Relaxed point defects in PbSr7O8 (Fm-3m)

Each is one defect in a periodic cell, named by the atoms that it adds and removes. Nearby atoms may have rearranged, and its site needn't be the most stable one. Unless it was free, the lattice is the bulk crystal's, which may come from another functional.

O in place of one Sr atom (O33Pb4Sr27, charge +2), loosely relaxed in r2SCAN+rVV10:
64
Lattice="0 10.2905 0 -10.2905 0 0 0 0 10.2905" pbc="T T T"
Sr -7.69 2.497 0.023
Sr -2.573 2.475 0.04
Pb -5.111 5.147 0.012
Sr -7.75 7.646 0.007
Sr -2.502 7.652 0.002
O -7.953 5.072 0.06
O -2.374 5.052 0.079
Sr -0.004 4.491 0.632
O -10.247 10.125 2.161
O -5.142 10.25 2.404
Sr -7.678 0.003 2.507
Sr -2.603 0.016 2.478
O -1.528 2.484 2.585
O -7.646 2.551 2.579
Sr -5.279 2.561 2.569
O -3.011 2.561 2.591
Sr -7.694 5.108 2.636
Sr -10.273 7.708 2.57
O -7.706 7.705 2.575
Sr -5.135 7.705 2.557
O -2.553 7.709 2.571
Sr -2.573 5.108 2.653
O -5.135 5.159 2.701
O -10.259 5.281 2.922
Sr -0.024 0.77 4.363
O -8.021 0.067 5.066
O -2.371 0.079 5.058
Sr -7.678 2.626 5.128
Sr -2.601 2.656 5.127
Pb -10.264 5.154 5.14
Sr -7.762 7.786 5.137
Sr -2.497 7.766 5.135
O -5.141 2.715 5.171
O -7.876 5.182 5.181
Sr -5.152 5.194 5.196
O -2.395 5.174 5.174
O -10.278 7.375 5.157
O -5.115 7.752 5.152
Pb -5.074 10.266 5.163
O -10.253 2.975 5.292
O -10.275 5.148 7.407
Sr -7.762 0.009 7.637
Sr -10.273 2.56 7.711
O -7.707 2.571 7.718
Sr -5.135 2.57 7.715
O -2.553 2.564 7.721
O -5.117 5.152 7.738
Sr -10.278 7.701 7.719
O -7.719 7.722 7.714
Sr -5.14 7.704 7.713
O -2.55 7.712 7.713
O -5.113 10.267 7.657
Sr -2.495 10.289 7.661
Sr -7.75 5.14 7.775
Sr -2.502 5.133 7.769
O -10.277 10.263 8.052
O -10.253 2.198 10.137
O -7.874 10.242 10.241
Sr -5.153 10.233 10.217
O -2.398 10.246 10.249
O -5.135 2.432 10.261
O -5.118 7.689 10.265
O -10.275 8.004 10.271
Pb -10.265 10.269 10.275

O in place of one Sr atom (O33Pb4Sr27, charge -2), loosely relaxed in r2SCAN+rVV10:
64
Lattice="0 10.2905 0 -10.2905 0 0 0 0 10.2905" pbc="T T T"
O -7.655 0.013 0.012
Sr -5.125 0.017 0.011
O -2.607 0.024 0.024
Sr -7.766 2.566 0.045
O -7.717 5.129 0.009
Pb -5.119 5.094 0.041
O -2.483 5.112 0.019
Sr -7.709 7.713 0.013
Sr -2.511 7.712 0.01
Pb -10.252 0.113 0.101
Sr -2.447 2.563 0.07
Sr -10.252 5.056 0.095
O -10.231 10.112 2.501
Sr -7.765 0.052 2.566
Sr -2.455 0.075 2.564
O -1.554 2.543 2.571
O -7.609 2.573 2.563
Sr -5.284 2.573 2.568
O -3.039 2.578 2.567
Sr -7.77 5.092 2.574
Sr -2.445 5.075 2.57
O -5.131 5.15 2.57
O -10.234 5.32 2.62
Sr -10.263 7.714 2.569
O -7.666 7.717 2.571
Sr -5.119 7.715 2.561
O -2.558 7.717 2.567
O -5.134 10.281 2.556
Sr -10.253 0.101 5.029
Pb -10.248 5.037 5.043
O -7.718 0.018 5.127
O -2.489 0.024 5.115
Pb -5.112 0.05 5.093
Sr -7.769 2.581 5.083
O -5.134 2.581 5.148
Sr -2.45 2.576 5.067
O -7.64 5.134 5.126
Sr -5.11 5.127 5.117
O -2.591 5.115 5.108
O -5.117 7.636 5.132
Sr -7.72 7.723 5.127
Sr -2.521 7.718 5.126
O -10.267 7.869 5.141
O -10.235 2.623 5.312
O -10.259 10.285 7.547
O -5.115 5.147 7.627
Sr -7.713 0.015 7.712
Sr -2.511 0.014 7.713
Sr -10.262 2.567 7.707
O -7.668 2.572 7.709
Sr -5.119 2.578 7.714
O -2.557 2.571 7.715
Sr -7.715 5.13 7.715
Sr -2.52 5.13 7.71
Sr -10.263 7.717 7.714
O -7.684 7.718 7.715
Sr -5.12 7.721 7.707
O -2.553 7.717 7.714
O -5.111 0.006 7.788
O -10.263 5.147 7.863
O -10.233 2.534 10.106
O -5.133 2.564 10.279
O -10.257 7.576 10.284
O -5.11 7.799 10.282

O in place of one Sr atom (O33Pb4Sr27, charge -4), relaxed in r2SCAN+rVV10:
64
Lattice="0 10.2905 0 -10.2905 0 0 0 0 10.2905" pbc="T T T"
Sr -5.119 0.044 0.001
Pb -10.23 0.059 0.043
Sr -10.283 5.088 0.049
Sr -7.74 7.732 0.032
Sr -2.526 7.743 0.017
Sr -7.789 2.573 0.065
Sr -2.477 2.582 0.077
Pb -5.122 5.081 0.068
O -10.058 9.868 2.18
O -2.987 2.823 2.36
O -5.154 0.002 2.513
Sr -2.406 0.156 2.547
O -7.587 2.59 2.549
O -5.192 5.21 2.547
O -10.264 5.255 2.521
Sr -7.765 0.075 2.561
Sr -5.211 2.553 2.581
Sr -7.791 5.07 2.572
Sr -2.487 5.099 2.559
Sr -10.286 7.637 2.596
O -7.651 7.681 2.58
O -2.566 7.714 2.567
Sr -5.114 7.755 2.557
O -0.98 1.52 3.556
Sr -2.372 2.586 4.924
Sr -10.287 0.135 5.002
O -7.812 0.038 5.1
Pb -5.08 0.05 5.112
Sr -7.78 2.58 5.061
O -5.16 2.601 5.145
Pb -10.242 5.098 5.091
Sr -5.115 5.124 5.09
O -7.626 5.163 5.128
O -2.611 5.174 5.118
O -5.138 7.634 5.134
Sr -2.539 7.729 5.118
Sr -7.73 7.755 5.107
O -0.008 7.94 5.103
O -2.737 10.201 5.243
O -10.1 2.935 5.542
O -0.007 0.028 7.481
O -5.132 5.152 7.595
Sr -7.74 0.04 7.668
Sr -2.532 0.041 7.708
O -7.655 2.571 7.74
Sr -5.104 2.584 7.687
O -2.565 2.581 7.743
Sr -7.731 5.118 7.706
Sr -2.526 5.118 7.693
O -7.695 7.731 7.705
Sr -5.126 7.713 7.705
O -2.566 7.718 7.722
Sr -10.282 7.752 7.669
O -5.141 0.004 7.768
Sr -10.289 2.542 7.795
O -10.275 5.204 7.83
O -10.257 2.619 10.183
O -5.186 2.583 10.232
O -10.28 7.587 10.212
O -7.628 0.018 10.253
O -2.622 0.024 10.263
O -7.742 5.149 10.286
O -2.518 5.175 10.261
O -5.135 7.828 10.269

O in place of one Sr atom (O33Pb4Sr27, charge +1, atomic moments summing to 0.9 μB), loosely relaxed in r2SCAN+rVV10:
64
Lattice="0 10.2905 0 -10.2905 0 0 0 0 10.2905" pbc="T T T"
Pb -10.266 0.012 0.007
O -7.777 5.112 0.036
Pb -5.144 5.069 0.048
Sr -7.752 2.533 0.052
Sr -2.494 2.529 0.075
O -2.429 5.086 0.057
Sr -10.258 4.878 0.171
O -10.249 10.145 2.204
Sr -7.708 0.023 2.532
Sr -2.57 0.032 2.514
O -5.142 10.271 2.459
O -7.631 2.545 2.579
O -3.024 2.542 2.59
Sr -5.289 2.561 2.576
Sr -7.744 5.081 2.583
O -5.142 5.14 2.575
Sr -2.506 5.062 2.585
Sr -10.271 7.721 2.562
O -7.697 7.709 2.558
Sr -5.131 7.712 2.562
O -2.555 7.708 2.564
O -1.547 2.448 2.71
O -10.256 5.302 2.701
Sr -0.032 0.383 4.646
Pb -10.263 5.091 4.984
O -7.93 0.037 5.094
Pb -5.083 0.025 5.143
O -2.479 0.029 5.104
Sr -7.725 2.593 5.107
Sr -2.544 2.609 5.107
Sr -5.137 5.148 5.129
O -2.504 5.14 5.13
O -7.794 5.16 5.138
O -5.129 7.664 5.137
Sr -2.548 7.725 5.132
O 0.001 7.651 5.123
Sr -7.73 7.766 5.121
O -5.141 2.604 5.162
O -10.249 2.742 5.318
O -5.13 5.143 7.618
Sr -7.737 0 7.653
O -5.119 0 7.734
Sr -10.278 2.593 7.73
O -7.704 2.555 7.726
Sr -5.141 2.592 7.718
O -2.562 2.556 7.74
Sr -7.723 5.125 7.737
Sr -2.533 5.127 7.749
Sr -10.28 7.681 7.7
O -7.712 7.713 7.704
Sr -5.139 7.698 7.71
O -2.558 7.711 7.714
Sr -2.528 10.287 7.69
O -10.271 5.137 7.965
O -10.28 10.264 8.064
O -10.257 2.248 10.161
O -5.138 2.52 10.287
Sr -7.703 7.691 10.282
Sr -2.561 7.671 10.289
O -5.131 7.817 10.277
O -10.277 7.995 10.274
O -7.886 10.272 10.26
Sr -5.142 10.287 10.251
O -2.369 10.276 10.28

O in place of one Sr atom (O33Pb4Sr27, charge -1, atomic moments summing to 0.9 μB), relaxed in r2SCAN+rVV10:
64
Lattice="0 10.2905 0 -10.2905 0 0 0 0 10.2905" pbc="T T T"
O -7.652 0.015 0.01
Sr -5.121 0.012 0.003
O -2.596 0.02 0.018
Sr -7.752 2.56 0.042
O -7.741 5.125 0.019
Pb -5.122 5.099 0.047
O -2.47 5.104 0.031
O -10.261 7.505 0.005
Sr -7.713 7.719 0.007
Sr -2.515 7.71 0.01
Pb -10.247 0.132 0.128
Sr -2.465 2.554 0.062
Sr -10.257 5.022 0.091
Sr -10.26 7.719 2.549
O -10.232 10.108 2.512
Sr -7.751 0.047 2.557
Sr -2.468 0.068 2.553
O -7.594 2.574 2.568
Sr -5.275 2.563 2.558
O -3.036 2.575 2.567
O -1.559 2.561 2.569
Sr -7.75 5.087 2.576
O -5.13 5.148 2.595
Sr -2.471 5.072 2.575
O -7.67 7.705 2.566
Sr -5.115 7.721 2.561
O -2.552 7.706 2.567
O -5.129 10.279 2.556
O -10.238 5.303 2.759
Sr -10.258 0.105 5.011
O -7.744 0.027 5.12
Pb -5.12 0.049 5.091
O -2.475 0.032 5.104
Sr -7.748 2.582 5.082
O -5.132 2.607 5.143
Sr -2.474 2.577 5.064
Pb -10.247 5.061 5.055
O -7.734 5.147 5.142
Sr -5.112 5.136 5.128
O -2.508 5.129 5.126
O -5.114 7.631 5.139
Sr -7.706 7.739 5.122
Sr -2.528 7.732 5.125
O -10.264 7.757 5.148
O -10.237 2.766 5.297
O -10.262 0.007 7.495
O -5.117 5.142 7.62
Sr -7.715 0.015 7.713
Sr -2.516 0.022 7.709
Sr -10.259 2.548 7.714
O -7.671 2.573 7.7
Sr -5.115 2.565 7.714
O -2.552 2.579 7.7
Sr -7.704 5.13 7.731
Sr -2.531 5.137 7.731
O -10.263 5.152 7.742
Sr -10.259 7.736 7.732
O -7.685 7.718 7.709
Sr -5.116 7.721 7.719
O -2.547 7.723 7.713
O -5.113 -0.001 7.773
O -10.233 2.524 10.103
O -5.129 2.566 10.273
O -5.113 7.786 10.286

O in place of one Sr atom (O33Pb4Sr27, charge -3, atomic moments summing to 0.9 μB), loosely relaxed in r2SCAN+rVV10:
64
Lattice="0 10.2905 0 -10.2905 0 0 0 0 10.2905" pbc="T T T"
O -7.732 5.151 0.002
Sr -7.722 7.727 0.013
Sr -7.782 2.583 0.071
Sr -10.269 5.085 0.058
Pb -5.113 5.086 0.055
Pb -10.233 0.101 0.181
Sr -2.422 2.552 0.171
O -10.078 9.952 2.404
Sr -2.547 0.039 2.535
O -2.968 2.772 2.53
O -5.131 10.281 2.492
Sr -7.705 0.042 2.575
O -7.601 2.565 2.58
Sr -5.223 2.564 2.568
Sr -7.795 5.057 2.575
Sr -2.49 5.118 2.567
O -10.271 5.245 2.557
O -5.179 5.184 2.554
Sr -10.28 7.647 2.591
O -7.665 7.671 2.571
Sr -5.143 7.724 2.558
O -2.58 7.717 2.571
O -1.035 1.778 2.989
Sr -0.038 0.221 4.884
Sr -2.402 2.576 4.933
O -7.813 0.048 5.111
Sr -7.751 2.588 5.095
Pb -10.246 5.036 5.075
Sr -5.113 5.127 5.104
O -2.603 5.142 5.127
O -7.641 5.154 5.133
O -5.127 7.644 5.136
Sr -2.525 7.723 5.139
Sr -7.747 7.765 5.116
O -0.006 7.948 5.115
Pb -5.082 0.063 5.155
O -5.129 2.589 5.16
O -2.627 10.275 5.165
O -10.176 2.767 5.412
O -10.285 0.031 7.469
O -5.126 5.155 7.608
Sr -7.766 0.029 7.67
O -5.128 0.01 7.732
Sr -2.499 0.054 7.714
O -7.656 2.574 7.737
Sr -5.094 2.595 7.709
Sr -7.723 5.125 7.713
Sr -2.526 5.122 7.704
O -7.7 7.725 7.707
Sr -5.135 7.713 7.702
O -2.57 7.73 7.72
Sr -10.281 7.771 7.674
Sr -10.284 2.552 7.761
O -2.558 2.587 7.754
O -10.268 5.186 7.818
O -10.233 2.61 10.157
O -7.671 0.021 10.279
Sr -5.141 0.038 10.265
O -2.647 0.002 10.289
O -5.153 2.578 10.264
O -2.502 5.144 10.287
O -10.269 7.618 10.259
Sr -2.527 7.721 10.288
O -5.129 7.822 10.268

O in place of one Pb atom (O33Pb3Sr28, charge -2), loosely relaxed in r2SCAN+rVV10:
64
Lattice="0 10.2905 0 -10.2905 0 0 0 0 10.2905" pbc="T T T"
O -10.282 1.544 0.027
Sr -2.517 7.772 0
Sr -10.287 2.445 2.495
O -10.289 5.136 2.532
Sr -7.74 5.113 2.549
Sr -2.546 5.114 2.547
Sr -10.289 7.771 2.513
Sr -7.798 10.255 2.484
Sr -2.486 10.255 2.485
O -7.725 2.541 2.556
Sr -5.142 2.523 2.552
O -2.559 2.54 2.557
O -5.143 5.11 2.617
O -7.713 7.683 2.576
Sr -5.144 7.704 2.556
O -2.576 7.684 2.577
O -5.144 10.26 2.556
O -10.288 10.231 2.767
Sr -7.741 2.517 5.138
Sr -2.548 2.514 5.139
O -5.144 2.587 5.141
O -7.662 5.107 5.142
Sr -5.142 5.108 5.141
O -2.62 5.106 5.141
O -5.144 7.622 5.136
O -10.289 7.679 5.141
Sr -7.724 7.701 5.145
Sr -2.562 7.701 5.146
Sr -10.287 10.252 5.142
O -7.733 10.257 5.138
Pb -5.144 10.265 5.134
O -2.547 10.255 5.139
O -10.289 2.485 5.15
Pb -10.289 5.132 5.151
O -10.288 10.23 7.518
O -7.724 2.543 7.723
Sr -5.141 2.514 7.733
O -2.558 2.542 7.725
Sr -7.736 5.118 7.734
O -5.144 5.106 7.66
Sr -2.553 5.118 7.732
O 0.001 5.134 7.734
O -7.711 7.688 7.713
Sr -5.142 7.7 7.718
O -2.575 7.687 7.713
O -5.143 10.255 7.74
Sr -10.286 2.433 7.786
Sr -10.288 7.772 7.764
Sr -7.791 10.257 7.793
Sr -2.497 10.257 7.79
Sr -7.78 2.447 10.285
Sr -2.507 2.444 10.286
O -5.144 2.487 10.289
O -0.001 3.039 10.277
O -7.743 5.134 10.286
Pb -5.141 5.13 10.289
O -2.542 5.134 10.285
Sr -10.287 5.284 10.283
O -10.289 7.61 10.285
O -5.143 7.68 10.285
Sr -7.768 7.772 10.289
O -7.519 10.23 10.285
Sr -5.143 10.249 10.289
O -2.768 10.23 10.284

Sr in place of one O atom (O31Pb4Sr29, charge +2), loosely relaxed in r2SCAN+rVV10:
64
Lattice="0 10.2905 0 -10.2905 0 0 0 0 10.2905" pbc="T T T"
Sr -5.138 0.004 0.009
O -2.829 0.008 0
O -5.146 2.567 0.029
Sr -2.6 2.556 0.032
Sr -7.675 2.688 0.03
O -7.84 5.064 0.049
Pb -5.002 5.083 0.022
O -2.609 5.129 0.021
Sr -0.039 5.148 0.036
O -0.001 7.556 0.03
O -5.09 7.794 0.027
O -10.284 2.719 0.178
Sr -7.428 7.344 0.213
Pb -0.056 0.501 0.507
Sr -10.263 7.755 2.545
O -5.139 0.03 2.572
Sr -2.6 0.038 2.556
O -7.688 2.599 2.599
Sr -5.118 2.606 2.602
O -2.554 2.606 2.6
O -5.119 5.17 2.636
Sr -2.578 5.176 2.591
O -7.659 7.718 2.59
Sr -5.076 7.734 2.605
O -2.545 7.754 2.555
Sr -7.669 0.034 2.688
O -10.286 0.174 2.723
Sr -10.282 2.71 2.713
Sr -7.677 5.127 2.65
O -10.28 5.193 2.65
O -0.019 7.86 5.019
O -7.86 0.047 5.063
Pb -5 0.021 5.08
O -2.62 0.019 5.123
Sr -0.043 0.039 5.148
Sr -7.682 2.651 5.127
Pb -0.019 5.068 5.06
Sr -7.713 7.726 5.125
O -5.128 7.701 5.146
Sr -2.614 7.737 5.065
O -5.121 2.634 5.169
Sr -2.579 2.591 5.171
O -10.283 2.651 5.195
O -7.641 5.162 5.161
Sr -5.121 5.169 5.171
O -2.57 5.159 5.16
Sr -7.416 0.213 7.336
Sr -0.251 7.29 7.294
O -0.013 0.025 7.555
O -7.659 2.587 7.717
Sr -5.076 2.608 7.736
O -2.545 2.56 7.747
Sr -7.711 5.123 7.723
O -5.127 5.148 7.703
Sr -2.611 5.069 7.741
O -7.695 7.718 7.722
Sr -5.103 7.731 7.731
O -2.569 7.678 7.674
O -5.087 0.028 7.798
Sr -10.264 2.543 7.754
Sr -2.54 10.283 7.778
O -0.014 5.017 7.862
Sr -9.184 8.997 8.986
Sr -2.533 7.777 10.279

Sr in place of one O atom (O31Pb4Sr29, charge +4), loosely relaxed in r2SCAN+rVV10:
64
Lattice="0 10.2905 0 -10.2905 0 0 0 0 10.2905" pbc="T T T"
O -5.161 2.616 0.048
Sr -7.723 2.658 0.015
Sr -2.624 2.702 0.029
O -7.902 4.931 0.014
O -2.64 5.182 0.012
O -5.074 7.969 0.04
Sr -4.888 0.085 0.083
O -2.438 0.134 0.135
O -0.127 2.623 0.152
Sr -7.335 7.133 0.189
Pb -0.299 0.437 0.437
O -7.748 2.544 2.541
Sr -10.28 7.73 2.532
O -7.703 7.758 2.484
O -2.556 7.772 2.539
O -5.165 0.045 2.617
O -0.13 0.15 2.621
Sr -5.159 2.648 2.648
O -2.598 2.596 2.59
O -5.17 5.183 2.625
Sr -2.597 5.188 2.621
O -0.02 5.21 2.553
Sr -5.096 7.72 2.605
Sr -7.726 0.02 2.657
Sr -2.627 0.036 2.706
Sr -0.043 2.722 2.724
Sr -7.734 5.098 2.657
O -7.899 0.013 4.929
Pb -4.999 10.284 5.036
Sr -0.054 0.001 5.146
Sr -7.736 2.656 5.095
Pb -0.054 5.112 5.111
Sr -7.732 7.692 5.096
O -5.138 7.743 5.144
Sr -2.595 7.699 5.1
O -0.021 7.782 5.051
O -2.638 0.006 5.186
O -5.172 2.629 5.186
Sr -2.596 2.615 5.182
O -0.02 2.551 5.213
O -7.659 5.153 5.154
Sr -5.141 5.18 5.174
O -2.598 5.16 5.166
Sr -7.337 0.191 7.134
Sr -0.164 7.465 7.466
O -10.149 10.183 7.64
Sr -10.28 2.532 7.734
Sr -5.096 2.601 7.725
Sr -7.729 5.097 7.693
O -5.136 5.14 7.741
Sr -2.593 5.107 7.705
O -7.663 7.73 7.733
O -2.563 7.713 7.705
Sr -2.513 10.285 7.732
O -7.703 2.486 7.755
O -2.556 2.544 7.766
O -0.017 5.05 7.78
Sr -5.094 7.75 7.754
O -5.076 0.037 7.968
Sr -8.808 9.155 9.156
O -10.154 7.645 10.186
Pb -4.998 5.038 10.276
Sr -0.054 5.149 10.288
Sr -2.511 7.728 10.277

Sr in place of one O atom (O31Pb4Sr29, charge -2, atomic moments summing to 0.9 μB), loosely relaxed in r2SCAN+rVV10:
64
Lattice="0 10.2905 0 -10.2905 0 0 0 0 10.2905" pbc="T T T"
Sr -5.208 0.039 0.004
Sr -2.409 2.462 0.047
Sr -7.82 2.596 0.023
O -5.135 2.621 0.012
Pb -4.988 5.066 0.032
O -2.569 5.16 0.024
Sr -0.027 5.156 0.009
Sr -2.402 7.907 0.015
O -7.767 5.052 0.05
O -5.071 7.784 0.078
Sr -7.506 7.388 0.163
Pb -0.081 0.316 0.922
O -5.271 0.134 2.444
O -10.272 5.212 2.487
Sr -10.245 7.775 2.529
Sr -2.6 0.051 2.593
Sr -5.119 2.623 2.581
O -7.68 2.656 2.634
Sr -7.693 5.132 2.632
O -5.115 5.207 2.634
Sr -2.555 5.192 2.572
O -7.629 7.669 2.617
O -2.523 7.71 2.559
Sr -5.065 7.765 2.595
Sr -7.74 0.023 2.688
Sr -10.279 2.704 2.695
O -2.585 2.668 2.65
O -0.042 10.21 3.076
Pb -4.896 10.137 4.946
Sr -7.648 2.603 5.11
O -5.095 2.757 5.146
Pb -0.011 5.1 5.106
Sr -7.729 7.7 5.143
O -0.019 7.71 5.097
Sr -2.582 7.766 5.104
O -7.911 10.238 5.054
O -10.25 2.576 5.164
Sr -2.572 2.606 5.178
O -7.638 5.137 5.188
Sr -5.108 5.187 5.17
O -2.576 5.208 5.175
Sr -0.034 0.007 5.3
O -2.508 0.122 5.277
O -5.211 7.619 5.287
Sr -7.214 0.16 7.234
Sr -0.134 7.447 7.497
O -10.281 5.09 7.6
O -0.083 0.078 7.655
Sr -10.252 2.555 7.688
O -7.62 2.563 7.672
Sr -5.04 2.584 7.74
O -2.554 2.617 7.726
Sr -7.69 5.114 7.74
O -5.111 5.131 7.705
O -7.699 7.749 7.738
O -2.56 7.691 7.694
Sr -2.535 0.025 7.816
Sr -2.572 5.115 7.763
Sr -5.092 7.722 7.815
O -4.974 10.262 7.827
Sr -9.06 9.359 9.118
O -10.115 7.439 9.935
O -10.25 2.9 10.005
O -2.953 0.032 10.229

Sr in place of one O atom (O31Pb4Sr29, charge -4), loosely relaxed in r2SCAN+rVV10:
64
Lattice="0 10.2905 0 -10.2905 0 0 0 0 10.2905" pbc="T T T"
Sr -2.467 2.486 0.008
Pb -5.058 5.117 0.003
Sr -0.026 5.182 0.006
O -5.143 7.694 0.006
Sr -2.581 7.691 0.014
O -0.068 2.908 0.107
O -2.765 10.083 0.206
Sr -10.249 7.884 2.404
Sr -10.243 2.486 2.51
Sr -5.164 2.541 2.543
Sr -5.162 7.743 2.544
O -2.587 2.573 2.596
O -5.118 5.142 2.625
Sr -2.536 5.134 2.574
O -10.285 5.179 2.586
Sr -7.736 5.162 2.565
O -7.689 7.658 2.631
O -2.587 7.674 2.615
O -5.146 10.282 2.595
Sr -2.582 10.274 2.597
Sr -7.746 0.028 2.711
O -7.688 2.664 2.651
O -0.204 0.018 2.806
O -7.849 0.009 5.126
Sr -7.727 2.583 5.14
O -5.109 2.627 5.146
Sr -5.138 5.146 5.144
O -2.624 5.142 5.144
Pb -10.259 5.185 5.102
O -7.655 5.157 5.13
O -10.287 7.703 5.108
Sr -7.739 7.721 5.125
O -5.119 7.662 5.145
Sr -0.031 10.283 5.107
O -10.282 2.532 5.155
Sr -2.532 2.57 5.154
Sr -2.537 7.712 5.155
Pb -5.06 10.285 5.172
O -2.631 10.288 5.199
O -0.066 10.176 7.38
Sr -7.721 0.004 7.562
O -7.682 2.667 7.62
O -7.687 7.64 7.622
O -5.045 0.002 7.721
Sr -5.159 2.543 7.742
O -2.584 2.589 7.702
Sr -7.728 5.149 7.706
O -5.108 5.14 7.664
Sr -2.532 5.139 7.716
Sr -5.161 7.742 7.747
O -2.585 7.696 7.716
Sr -10.252 2.508 7.779
O -10.282 5.13 7.756
Sr -10.241 7.774 7.801
Sr -2.468 10.284 7.801
Pb -10.244 0.238 10.05
Sr -4.917 0.019 10.268
O -5.045 2.568 10.283
Sr -7.719 2.727 10.284
O -2.628 5.09 10.289
O -7.842 5.162 10.279
O -0.204 7.485 10.27
Sr -7.744 7.577 10.259
Sr -7.504 10.289 10.289

Sr in place of one O atom (O31Pb4Sr29, charge +3, atomic moments summing to 0.3 μB), relaxed in r2SCAN+rVV10:
64
Lattice="0 10.2905 0 -10.2905 0 0 0 0 10.2905" pbc="T T T"
Sr -5.022 0.043 0.046
Sr -7.708 2.638 0.012
O -5.16 2.606 0.034
Sr -2.646 2.688 0.03
O -7.868 4.99 0.029
Sr -0.037 5.133 0.014
O -2.62 5.185 0.014
O -5.026 7.883 0.036
O -2.552 0.138 0.138
O -0.123 2.62 0.149
Sr -7.348 7.24 0.208
Pb -0.343 0.42 0.422
Sr -10.273 7.733 2.533
Sr -7.708 0.012 2.638
O -5.161 0.035 2.613
O -0.125 0.15 2.619
O -7.736 2.56 2.561
Sr -5.154 2.63 2.627
O -2.588 2.599 2.598
O -5.149 5.176 2.633
Sr -2.587 5.177 2.611
O -0.011 5.198 2.586
O -7.687 7.719 2.551
Sr -5.083 7.722 2.612
O -2.548 7.758 2.557
Sr -2.648 0.031 2.688
Sr -0.025 2.705 2.703
Sr -7.715 5.103 2.651
O -7.875 0.027 4.987
O -0.017 7.802 5.043
Pb -5.006 0.001 5.062
Sr -0.039 0.015 5.133
Sr -7.717 2.65 5.103
Pb -0.032 5.096 5.095
Sr -7.72 7.71 5.116
O -5.126 7.724 5.147
Sr -2.592 7.71 5.1
O -2.625 0.014 5.183
O -5.151 2.633 5.175
Sr -2.588 2.612 5.177
O -0.012 2.583 5.195
O -7.656 5.157 5.158
Sr -5.139 5.174 5.173
O -2.593 5.162 5.161
Sr -7.34 0.212 7.234
Sr -0.181 7.421 7.423
O -10.213 10.231 7.588
Sr -2.509 -0.001 7.741
Sr -10.274 2.532 7.73
O -7.688 2.552 7.721
Sr -5.083 2.611 7.723
Sr -7.718 5.118 7.709
O -5.124 5.146 7.726
Sr -2.59 5.102 7.71
O -7.66 7.73 7.729
Sr -5.088 7.742 7.744
O -2.556 7.704 7.701
O -2.548 2.56 7.756
O -0.013 5.042 7.803
O -5.024 0.035 7.887
Sr -8.939 9.115 9.108
O -10.209 7.591 10.234
Pb -5.006 5.065 10.287
Sr -2.507 7.74 10.287

Sr in place of one O atom (O31Pb4Sr29, charge +1, atomic moments summing to 0.4 μB), loosely relaxed in r2SCAN+rVV10:
64
Lattice="0 10.2905 0 -10.2905 0 0 0 0 10.2905" pbc="T T T"
O -5.132 2.538 0.028
Sr -7.708 2.643 0.02
Sr -2.6 2.569 0.048
O -7.805 5.058 0.03
Pb -5.007 5.073 0.026
O -2.594 5.124 0.019
Sr -0.023 5.171 0.021
O -0.008 7.576 0.012
O -5.07 7.733 0.029
O -10.213 2.813 0.067
Sr -7.412 7.346 0.189
Pb -0.28 0.593 0.601
O -5.136 0.029 2.53
Sr -10.264 7.78 2.545
Sr -7.707 0.02 2.644
Sr -2.607 0.052 2.575
O -7.711 2.598 2.599
Sr -5.143 2.597 2.597
Sr -7.696 5.116 2.639
O -10.286 5.195 2.618
O -5.131 5.177 2.622
Sr -2.575 5.183 2.59
O -7.659 7.696 2.581
Sr -5.077 7.745 2.606
O -2.547 7.76 2.567
O -2.62 2.659 2.657
Sr -0.023 2.706 2.705
O -10.211 0.063 2.816
O -7.806 0.031 5.06
Pb -5.005 0.026 5.076
O -2.591 0.019 5.125
Sr -7.695 2.64 5.117
Pb -0.029 5.083 5.08
Sr -7.709 7.722 5.121
Sr -2.596 7.733 5.085
O -0.014 7.805 5.058
Sr -0.022 0.022 5.171
O -10.286 2.618 5.195
O -5.13 2.626 5.176
Sr -2.573 2.589 5.18
O -7.634 5.16 5.159
Sr -5.123 5.162 5.16
O -2.577 5.16 5.16
O -5.129 7.688 5.153
Sr -7.413 0.19 7.346
Sr -0.184 7.381 7.385
O -10.288 0.012 7.577
O -5.068 0.027 7.72
O -7.662 2.582 7.698
Sr -5.08 2.605 7.743
Sr -7.705 5.122 7.72
Sr -2.593 5.089 7.736
O -5.126 5.151 7.685
O -7.725 7.733 7.735
Sr -5.104 7.727 7.731
O -2.564 7.668 7.663
Sr -10.269 2.543 7.779
O -2.55 2.571 7.755
O -0.008 5.054 7.805
Sr -2.529 10.284 7.757
Sr -9.152 9.123 9.125
O -2.835 10.193 10.184
Sr -2.532 7.758 10.281
Sr -5.129 10.282 10.281
